Relaxed structures from a DFT study of randomly placed Si vacancies in RuSi (Pm-3m); 2.8 per 100 lattice sites, or 6% of the Si sites

They can include metastable forms, forms that only their symmetry keeps from distorting, and reference structures, such as a clean host or a free molecule. Many lattices were held, and may come from another functional. Learned potentials proposed many of the starting structures, and made any amorphous part.

A periodic cell (106 Ru and 100 Si atoms), relaxed in PBEsol with the lattice free:
206
Lattice="0.0018 -11.6077 5.8094 2.9062 -5.7937 -11.5976 14.4988 2.8938 2.8929" pbc="T T T"
Si 4.382 -7.257 -10.058
Si 10.137 -4.366 -10.136
Ru 2.938 -11.607 -8.672
Ru 2.913 -8.727 -8.708
Ru 5.87 -8.718 -8.733
Ru 2.891 -5.775 -8.73
Ru 5.844 -5.788 -8.738
Ru 8.709 -5.837 -8.703
Ru 11.634 -5.813 -8.696
Si 4.39 -13.032 -7.215
Si 10.141 -10.123 -7.215
Si 4.414 -10.019 -7.201
Si 7.19 -7.238 -7.157
Si 10.135 -7.18 -7.214
Si 13.054 -7.231 -7.233
Si 4.377 -4.458 -7.232
Si 7.34 -4.365 -7.24
Si 15.972 -4.358 -7.247
Si 12.961 -4.341 -7.228
Si 7.263 -10.141 -7.143
Ru 8.764 -8.691 -5.854
Ru 5.8 -14.553 -5.785
Ru 2.908 -14.521 -5.805
Ru 5.804 -11.661 -5.803
Ru 2.921 -11.613 -5.786
Ru 8.746 -11.645 -5.82
Ru 11.617 -11.591 -5.777
Ru 2.876 -8.722 -5.757
Ru 5.825 -8.71 -5.792
Ru 11.645 -8.702 -5.781
Ru 14.537 -8.693 -5.788
Ru 2.888 -5.798 -5.789
Ru 5.801 -5.758 -5.811
Ru 8.714 -5.782 -5.795
Ru 11.635 -5.814 -5.754
Ru 14.522 -5.786 -5.794
Ru 2.936 -2.859 -5.849
Ru 5.805 -2.879 -5.814
Ru 8.678 -2.85 -5.766
Ru 11.611 -2.858 -5.761
Ru 14.505 -2.909 -5.819
Si 4.455 -10.143 -4.362
Si 10.058 -10.141 -4.352
Si 4.438 -7.239 -4.448
Si 10.057 -7.238 -4.351
Si 13.037 -7.222 -4.355
Si 4.276 -4.359 -4.369
Si 7.232 -4.446 -4.381
Si 10.13 -4.343 -4.428
Si 13.028 -1.462 -4.367
Si 4.369 -15.984 -4.332
Si 7.253 -15.99 -4.319
Si 4.37 -13.073 -4.338
Si 10.143 -13.075 -4.335
Si 13.01 -13.098 -4.336
Si 7.292 -13.036 -4.336
Si 13.047 -10.156 -4.34
Si 15.972 -10.155 -4.342
Si 15.981 -7.238 -4.338
Si 13.054 -4.328 -4.337
Si 16.055 -4.349 -4.344
Si 15.966 -1.471 -4.267
Si 10.113 -1.421 -4.342
Ru 2.894 -14.504 -2.912
Ru 5.781 -14.533 -2.882
Ru 8.665 -14.511 -2.902
Ru 11.612 -14.483 -2.891
Ru 14.512 -14.522 -2.9
Ru 5.782 -11.653 -2.882
Ru 2.894 -11.601 -2.905
Ru 8.735 -11.644 -2.873
Ru 11.607 -11.581 -2.887
Ru 14.508 -11.619 -2.906
Ru 2.858 -8.71 -2.893
Ru 5.747 -8.698 -2.869
Ru 8.742 -8.698 -2.866
Ru 11.63 -8.689 -2.904
Ru 14.521 -8.71 -2.897
Ru 2.916 -5.836 -2.878
Ru 5.779 -5.766 -2.882
Ru 8.716 -5.76 -2.867
Ru 11.591 -5.793 -2.881
Ru 14.491 -5.81 -2.899
Ru 2.94 -2.876 -2.904
Ru 5.826 -2.902 -2.935
Ru 8.686 -2.89 -2.88
Ru 11.565 -2.891 -2.874
Ru 14.456 -2.929 -2.935
Si 7.244 -10.138 -1.552
Si 7.241 -7.253 -1.55
Si 4.365 -13.059 -1.451
Si 7.254 -13.06 -1.454
Si 10.119 -13.118 -1.454
Si 13.048 -10.158 -1.451
Si 15.964 -10.165 -1.456
Si 1.461 -10.143 -1.459
Si 4.377 -10.125 -1.483
Si 10.12 -10.127 -1.474
Si 4.356 -7.256 -1.497
Si 10.113 -7.273 -1.467
Si 1.459 -7.24 -1.458
Si 13.04 -7.246 -1.456
Si 15.976 -7.234 -1.468
Si 1.474 -4.354 -1.548
Si 4.366 -4.371 -1.482
Si 7.241 -4.354 -1.464
Si 10.115 -4.362 -1.464
Si 13.033 -4.344 -1.45
Si 15.961 -4.267 -1.464
Si 1.464 -1.469 -1.468
Si 4.35 -1.475 -1.485
Si 13.128 -1.456 -1.467
Si 7.239 -1.373 -1.467
Si 10.125 -1.444 -1.45
Si 13.039 -13.068 -1.448
Si 15.973 -13.089 -1.428
Ru 2.91 -11.579 -0.006
Ru 5.815 -11.577 -0.01
Ru 8.69 -11.558 -0.009
Ru 11.584 -11.582 0.002
Ru 14.498 -11.625 -0.017
Ru 2.908 -8.689 0.011
Ru 5.813 -8.702 0.019
Ru 8.677 -8.688 0.019
Ru 11.587 -8.692 0.003
Ru 14.493 -8.718 -0.005
Ru 2.909 -5.798 0.015
Ru 5.803 -5.82 0.009
Ru 8.685 -5.807 0.027
Ru 11.578 -5.797 0.015
Ru 14.477 -5.818 -0.007
Ru 2.907 -2.915 -0.021
Ru 5.8 -2.926 -0.037
Ru 8.679 -2.913 0.014
Ru 11.571 -2.889 0.012
Ru 14.463 -2.931 0.021
Ru 0.007 -0.019 -0.025
Ru 2.888 -0.035 -0.035
Ru 5.772 -0.044 0.007
Ru 8.702 -0.027 0.018
Ru 11.591 -0.001 -0.012
Ru 14.484 0.012 0.002
Si 1.468 -13.147 1.436
Si 7.261 -13.064 1.432
Si 4.381 -13.041 1.446
Si 1.461 -10.156 1.447
Si 15.964 -10.166 1.44
Si 4.367 -10.147 1.449
Si 13.046 -7.255 1.449
Si 13.056 -4.332 1.433
Si 13.054 -1.446 1.444
Si 13.072 1.417 1.419
Si 13.063 -10.179 1.46
Si 7.246 -10.145 1.526
Si 10.131 -10.145 1.457
Si 4.375 -7.263 1.476
Si 7.239 -7.255 1.469
Si 10.117 -7.268 1.478
Si 1.471 -7.244 1.466
Si 7.242 -4.353 1.463
Si 1.483 -4.344 1.463
Si 4.358 -4.338 1.471
Si 10.134 -4.345 1.463
Si 4.394 -1.433 1.457
Si 7.244 -1.447 1.459
Si 10.106 -1.411 1.457
Si 10.129 1.438 1.454
Ru 2.89 -11.596 2.883
Ru 5.774 -11.628 2.868
Ru 8.708 -11.617 2.877
Ru 11.593 -11.602 2.913
Ru 14.48 -11.584 2.862
Ru 2.893 -8.712 2.918
Ru 5.773 -8.683 2.9
Ru 8.718 -8.674 2.899
Ru 11.612 -8.709 2.905
Ru 14.514 -8.692 2.891
Ru 2.919 -5.81 2.916
Ru 5.804 -5.793 2.909
Ru 8.693 -5.793 2.933
Ru 11.602 -5.803 2.909
Ru 14.503 -5.793 2.894
Ru 5.833 -2.912 2.867
Ru 8.713 -2.903 2.924
Ru 11.613 -2.899 2.911
Ru 14.517 -2.898 2.912
Ru 11.622 -0.003 2.905
Ru 14.529 -0.013 2.892
Si 13.053 -10.171 4.345
Si 1.466 -10.172 4.352
Si 4.435 -10.181 4.357
Si 10.049 -10.162 4.36
Si 4.363 -7.272 4.376
Si 7.224 -7.335 4.392
Si 10.133 -7.263 4.372
Si 13.054 -7.258 4.351
Si 10.15 -4.348 4.368
Si 13.066 -4.341 4.358
Si 13.088 -1.433 4.375
Ru 5.764 -8.727 5.841
Ru 8.709 -8.697 5.833
Ru 11.605 -8.717 5.794
Ru 14.507 -8.711 5.777
Ru 11.608 -5.808 5.803
Ru 14.505 -5.813 5.793
Si 13.051 -7.285 7.247

A periodic cell (106 Ru and 100 Si atoms), relaxed in PBEsol with the lattice free:
206
Lattice="-2.8956 5.7985 -11.602 2.9027 -11.5966 -5.8024 -14.5087 -2.9013 0.0068" pbc="T T T"
Si -13.141 -7.25 -15.93
Si -10.137 -7.245 -15.929
Si -4.346 -7.229 -15.946
Si -7.238 -4.356 -15.936
Si -4.286 -4.364 -15.932
Si -7.239 -7.245 -15.848
Ru -11.597 -8.657 -14.486
Ru -8.715 -8.709 -14.502
Ru -14.503 -5.776 -14.452
Ru -11.611 -5.798 -14.485
Ru -8.721 -5.765 -14.505
Ru -5.772 -5.751 -14.537
Ru -2.918 -5.83 -14.495
Ru 0.016 -5.82 -14.481
Ru -14.518 -2.887 -14.51
Ru -11.615 -2.902 -14.494
Ru -8.71 -2.89 -14.482
Ru -5.823 -2.887 -14.482
Ru -2.936 -2.873 -14.461
Si -13.079 -10.122 -13.062
Si -1.483 -4.374 -13.099
Si -4.349 1.457 -13.05
Si -10.134 -10.215 -13.043
Si -13.083 -7.26 -13.019
Si -10.07 -7.251 -13.033
Si -4.401 -7.212 -12.985
Si -1.468 -7.227 -12.969
Si -13.086 -4.369 -13.048
Si -10.154 -4.353 -13.026
Si -7.23 -4.45 -13.013
Si -4.327 -4.371 -13.012
Si -7.244 -1.455 -13.03
Si -4.338 -1.464 -13.048
Si -1.46 -1.453 -13.035
Si -15.954 -1.429 -13.044
Si -13.056 -1.443 -13.042
Si -10.154 -1.445 -13.038
Si -7.247 1.465 -13.047
Ru -2.905 -8.716 -11.684
Ru 0.033 -8.728 -11.653
Ru -11.599 -8.674 -11.604
Ru -8.736 -8.703 -11.564
Ru -5.799 -8.706 -11.615
Ru -14.541 -5.786 -11.561
Ru -11.638 -5.788 -11.594
Ru -5.816 -5.762 -11.584
Ru 0.026 -5.767 -11.606
Ru -2.886 -5.738 -11.631
Ru -14.505 -2.879 -11.61
Ru -11.611 -2.886 -11.601
Ru -8.697 -2.871 -11.602
Ru -5.812 -2.869 -11.604
Ru -2.908 -2.86 -11.558
Ru -14.495 0.008 -11.606
Ru -11.604 0.002 -11.599
Ru -8.694 0.014 -11.595
Ru -5.806 0.013 -11.598
Ru -2.9 0.025 -11.597
Ru -14.482 2.903 -11.578
Ru -11.575 2.9 -11.591
Ru -8.696 2.913 -11.61
Ru -5.791 2.904 -11.623
Ru -2.902 2.907 -11.611
Ru -8.756 -5.761 -11.545
Si -13.114 -10.17 -10.181
Si -7.227 -10.183 -10.209
Si -10.129 -10.143 -10.178
Si -4.366 -10.034 -10.203
Si -7.176 -7.265 -10.237
Si -13.063 -7.264 -10.142
Si -10.148 -7.255 -10.142
Si -4.382 -4.455 -10.142
Si -7.249 -4.36 -10.14
Si -1.466 -4.439 -10.142
Si -13.059 -4.344 -10.134
Si -10.14 -4.332 -10.117
Si -10.14 -1.449 -10.123
Si -4.35 -1.449 -10.137
Si -1.439 -1.426 -10.121
Si -10.137 1.421 -10.079
Si -15.947 1.456 -10.124
Si -13.022 1.472 -10.104
Si -7.265 1.474 -10.117
Si -4.375 1.454 -10.128
Si -1.452 1.472 -10.138
Si -4.355 4.447 -10.149
Si -7.242 -1.45 -10.049
Si -13.045 -1.435 -10.046
Ru -5.784 2.926 -8.75
Ru -11.57 -11.615 -8.71
Ru -8.684 -11.613 -8.692
Ru -5.773 -11.627 -8.706
Ru -2.898 -8.759 -8.673
Ru -11.599 -8.731 -8.706
Ru -8.712 -8.718 -8.683
Ru -5.848 -8.74 -8.675
Ru 0.051 -8.746 -8.706
Ru -11.621 -5.827 -8.693
Ru -8.726 -5.833 -8.671
Ru -5.865 -5.809 -8.651
Ru 0.034 -5.8 -8.673
Ru -14.529 -2.907 -8.725
Ru -11.578 -2.933 -8.716
Ru -8.697 -2.936 -8.716
Ru -5.744 -2.94 -8.737
Ru -2.878 -2.863 -8.688
Ru 0.005 -2.904 -8.687
Ru -14.53 0.046 -8.722
Ru -11.573 0.007 -8.701
Ru -8.705 0.012 -8.699
Ru -5.777 0.027 -8.719
Ru -2.903 0.026 -8.695
Ru -8.654 2.901 -8.725
Ru -2.92 2.904 -8.726
Ru -2.906 -5.766 -8.647
Si -10.152 -13.046 -7.254
Si -7.231 -10.159 -7.27
Si -4.328 -10.136 -7.29
Si -1.476 -10.138 -7.287
Si -13.075 -7.28 -7.267
Si -10.159 -7.28 -7.25
Si -7.258 -7.274 -7.255
Si -4.344 -7.274 -7.347
Si -1.444 -7.286 -7.337
Si 1.444 -7.278 -7.264
Si -10.145 -4.355 -7.256
Si -4.331 -4.386 -7.277
Si -1.467 -4.389 -7.276
Si -13.059 -4.269 -7.259
Si -7.224 -4.303 -7.272
Si -4.431 -1.449 -7.258
Si -1.454 -1.439 -7.261
Si -10.162 -10.181 -7.239
Si 1.434 -10.127 -7.201
Si -10.132 -1.443 -7.248
Si -7.223 1.407 -7.23
Si -4.38 1.479 -7.242
Si -1.389 1.487 -7.247
Si -10.115 1.553 -7.223
Ru -0.032 -11.607 -5.854
Ru -11.587 -11.58 -5.814
Ru -8.695 -11.616 -5.779
Ru -5.793 -11.61 -5.8
Ru -2.92 -11.592 -5.812
Ru -11.618 -8.706 -5.795
Ru -8.71 -8.729 -5.783
Ru -5.809 -8.722 -5.782
Ru -2.924 -8.702 -5.769
Ru -0.052 -8.673 -5.828
Ru -11.602 -5.813 -5.811
Ru -8.692 -5.834 -5.792
Ru -5.795 -5.842 -5.784
Ru -2.898 -5.823 -5.765
Ru -0.001 -5.804 -5.778
Ru -5.755 -2.954 -5.795
Ru -14.527 -2.914 -5.795
Ru -11.583 -2.924 -5.787
Ru -8.697 -2.947 -5.792
Ru -2.874 -2.912 -5.81
Ru 0.02 -2.907 -5.81
Ru -14.519 0.049 -5.78
Ru -11.563 0.009 -5.79
Ru -8.693 -0.005 -5.788
Ru -5.769 0.003 -5.767
Ru -2.903 -0.015 -5.833
Si -7.238 -1.454 -4.454
Si -13.049 -1.438 -4.455
Si -13.062 -7.256 -4.355
Si -10.161 -7.251 -4.352
Si 1.435 -7.348 -4.351
Si -7.242 -4.358 -4.366
Si -13.054 -4.335 -4.367
Si -10.152 -4.319 -4.395
Si -4.357 -4.346 -4.375
Si -1.45 -4.349 -4.362
Si -10.134 -1.455 -4.376
Si -4.345 -1.446 -4.373
Si -1.431 -1.424 -4.391
Si -4.389 1.523 -4.397
Si -1.447 1.455 -4.377
Si -10.17 -10.17 -4.334
Si -7.237 -10.175 -4.322
Si -7.25 -7.268 -4.341
Si -4.353 -7.261 -4.345
Si -1.456 -7.266 -4.345
Ru -11.607 -5.784 -2.909
Ru -8.705 -5.8 -2.9
Ru -5.8 -5.8 -2.888
Ru -2.902 -5.79 -2.883
Ru 0.001 -5.783 -2.893
Ru -14.5 -2.887 -2.91
Ru -11.604 -2.895 -2.888
Ru -8.692 -2.911 -2.898
Ru -5.803 -2.917 -2.905
Ru -2.898 -2.898 -2.916
Ru 0.001 -2.884 -2.91
Ru -5.797 -0.051 -2.909
Ru -2.894 -0.009 -2.945
Si -7.241 -1.45 -1.454
Si -1.455 -1.423 -1.462
Si -13.071 -4.322 -1.425
Si -10.151 -4.336 -1.443
Si -7.248 -4.349 -1.435
Si -10.136 -1.453 -1.448
Si -4.342 -1.425 -1.447
Ru -14.484 -2.914 -0.021

A periodic cell (106 Ru and 100 Si atoms), relaxed in PBEsol with the lattice free:
206
Lattice="-0.0037 -5.8121 11.6081 -8.6959 8.6976 5.7965 -11.5947 -8.7027 -2.8907" pbc="T T T"
Si -13.044 -7.258 -1.452
Si -10.137 -7.236 -1.465
Ru -11.602 -8.702 -0.018
Ru -14.498 -5.818 0.007
Ru -11.606 -5.801 0.004
Ru -8.728 -5.834 0.034
Ru -8.721 -2.876 0.023
Ru -5.784 -2.87 0.036
Si -10.139 -4.356 1.449
Si -7.261 -4.352 1.377
Si -13.033 -1.457 1.449
Si -10.127 -1.474 1.437
Si -7.254 -1.462 1.441
Si -4.375 -1.468 1.434
Si -1.458 -1.452 1.442
Si -4.349 1.439 1.438
Si -13.028 -7.258 1.467
Si -10.144 -7.247 1.461
Si -15.925 -4.366 1.462
Si -13.031 -4.356 1.463
Si -4.372 -4.347 1.453
Ru -11.562 -8.664 2.877
Ru -8.686 -8.697 2.896
Ru -14.474 -5.809 2.904
Ru -11.594 -5.787 2.907
Ru -8.69 -5.8 2.927
Ru -5.817 -5.79 2.927
Ru -17.377 -2.93 2.892
Ru -14.49 -2.925 2.912
Ru -11.581 -2.892 2.916
Ru -8.7 -2.909 2.92
Ru -5.808 -2.906 2.936
Ru -2.904 -2.89 2.898
Ru -17.406 -0.045 2.92
Ru -14.465 -0.047 2.932
Ru -11.573 -0.006 2.892
Ru -8.692 -0.016 2.903
Ru -5.796 -0.012 2.919
Ru -2.897 -0.011 2.879
Ru -8.682 2.884 2.915
Ru -5.791 2.88 2.9
Si -18.824 -1.436 4.332
Si -15.943 -1.445 4.349
Si -13.058 -1.439 4.348
Si -15.942 1.526 4.266
Si -13.183 4.34 4.301
Si -10.159 4.342 4.347
Si -10.199 -10.137 4.427
Si -10.136 -7.27 4.388
Si -15.92 -4.373 4.377
Si -10.148 -4.391 4.422
Si -13.016 -4.348 4.39
Si -7.273 -4.34 4.408
Si -4.358 -4.349 4.405
Si -7.26 -1.459 4.377
Si -4.345 -1.457 4.374
Si -1.44 -1.451 4.444
Si -13.047 1.442 4.356
Si -10.153 1.439 4.361
Si -7.258 1.42 4.378
Si -4.323 1.42 4.374
Si -7.236 4.334 4.352
Si -13.029 -7.344 4.456
Si -7.246 -7.245 4.457
Si -10.157 -1.46 4.451
Ru -14.517 -8.713 5.815
Ru -11.556 -8.712 5.831
Ru -8.678 -8.739 5.771
Ru -14.517 -5.773 5.777
Ru -11.584 -5.795 5.795
Ru -8.723 -5.8 5.819
Ru -5.766 -5.772 5.806
Ru -17.407 -2.908 5.789
Ru -14.511 -2.883 5.804
Ru -11.64 -2.908 5.801
Ru -8.683 -2.915 5.809
Ru -5.806 -2.874 5.846
Ru -2.921 -2.932 5.791
Ru -17.403 -0.013 5.799
Ru -14.529 -0.001 5.808
Ru -11.642 0.034 5.782
Ru -8.69 0.028 5.79
Ru -5.797 -0.007 5.826
Ru -2.904 0.019 5.769
Ru -14.48 2.873 5.831
Ru -11.587 2.916 5.808
Ru -8.695 2.911 5.814
Ru -5.79 2.883 5.798
Ru -11.591 5.796 5.79
Ru -8.685 5.799 5.794
Ru -11.567 -11.663 5.86
Si -13.035 -10.086 7.183
Si -15.837 -7.281 7.238
Si -13.076 1.47 7.246
Si -10.13 -10.162 7.255
Si -10.148 -7.305 7.26
Si -4.455 -7.279 7.277
Si -15.944 -4.359 7.259
Si -13.042 -4.44 7.261
Si -7.261 -4.432 7.265
Si -4.351 -4.352 7.27
Si -10.161 -4.29 7.267
Si -1.441 -4.275 7.26
Si -7.336 -1.45 7.271
Si -18.839 -1.443 7.271
Si -15.943 -1.447 7.254
Si -12.984 -1.447 7.262
Si -4.243 -1.435 7.281
Si -10.174 1.373 7.258
Si -7.261 1.442 7.263
Si -4.329 1.437 7.265
Si -15.956 1.46 7.254
Si -7.245 4.349 7.254
Si -10.157 4.351 7.253
Ru -11.627 -11.636 8.724
Ru -8.723 -11.627 8.689
Ru -8.713 -8.692 8.668
Ru -5.775 -8.7 8.697
Ru -17.407 -5.811 8.686
Ru -14.537 -5.775 8.72
Ru -11.584 -5.816 8.713
Ru -8.72 -5.787 8.728
Ru -5.781 -5.76 8.747
Ru -2.894 -5.841 8.691
Ru -2.916 -2.952 8.738
Ru -20.257 -2.923 8.698
Ru -17.378 -2.905 8.68
Ru -14.501 -2.886 8.67
Ru -11.64 -2.921 8.736
Ru -8.687 -2.907 8.736
Ru -5.805 -2.865 8.699
Ru -14.512 0.01 8.688
Ru -11.641 0.031 8.737
Ru -8.699 0.036 8.733
Ru -5.81 0.006 8.706
Ru -11.607 2.919 8.707
Ru -8.72 2.92 8.702
Ru -5.818 2.895 8.694
Ru -8.709 5.819 8.691
Ru -11.591 -8.768 8.757
Ru -14.522 -8.746 8.75
Si -10.027 -10.144 10.082
Si -13.056 -7.251 10.084
Si -10.147 -7.281 10.133
Si -7.26 -7.34 10.063
Si -4.374 -7.273 10.141
Si -13.031 -4.354 10.135
Si -10.159 -4.402 10.107
Si -4.357 -4.356 10.119
Si -1.443 -4.356 10.148
Si -7.279 -4.347 10.123
Si -10.169 -1.459 10.074
Si -7.263 -1.451 10.149
Si -4.338 -1.454 10.144
Si -7.263 1.434 10.14
Si -13.036 -10.169 10.15
Si -15.93 -7.261 10.153
Si -18.826 -4.35 10.167
Si -15.919 -4.383 10.213
Si -15.943 -1.46 10.164
Si -13.079 -1.461 10.182
Si -13.048 1.432 10.157
Si -10.16 1.441 10.159
Si -10.151 4.358 10.171
Si -7.271 4.365 10.169
Ru -17.387 -2.899 11.549
Ru -14.502 -8.737 11.637
Ru -11.616 -8.716 11.626
Ru -17.407 -5.851 11.579
Ru -14.445 -5.862 11.583
Ru -11.579 -5.817 11.612
Ru -8.682 -5.806 11.611
Ru -5.812 -5.799 11.621
Ru -2.915 -5.821 11.586
Ru -14.466 -2.909 11.557
Ru -11.576 -2.923 11.624
Ru -8.698 -2.906 11.622
Ru -5.803 -2.905 11.601
Ru -2.909 -2.928 11.611
Ru -14.465 -0.03 11.573
Ru -11.581 -0.024 11.628
Ru -8.701 -0.016 11.622
Ru -5.81 -0.003 11.599
Ru -11.581 2.871 11.616
Ru -8.703 2.884 11.605
Si -10.154 -4.376 13.049
Si -18.746 -4.328 13.049
Si -4.332 -1.455 13.038
Si -15.928 -7.185 13.054
Si -13.142 -4.358 13.068
Si -7.254 -4.371 13.054
Si -15.939 -1.471 13.127
Si -13.066 -1.476 13.054
Si -10.149 -1.473 13.053
Si -7.239 -1.468 13.053
Si -10.152 1.434 13.062
Si -7.227 1.452 13.063
Ru -14.466 -2.938 14.489
Ru -11.577 -2.925 14.52
Ru -11.579 -0.034 14.512
Ru -8.678 -0.032 14.515
Ru -5.786 -0.036 14.505
Ru -8.704 2.865 14.494
Si -10.15 1.429 15.945
Si -7.231 1.444 15.947
Ru -8.707 2.88 17.38
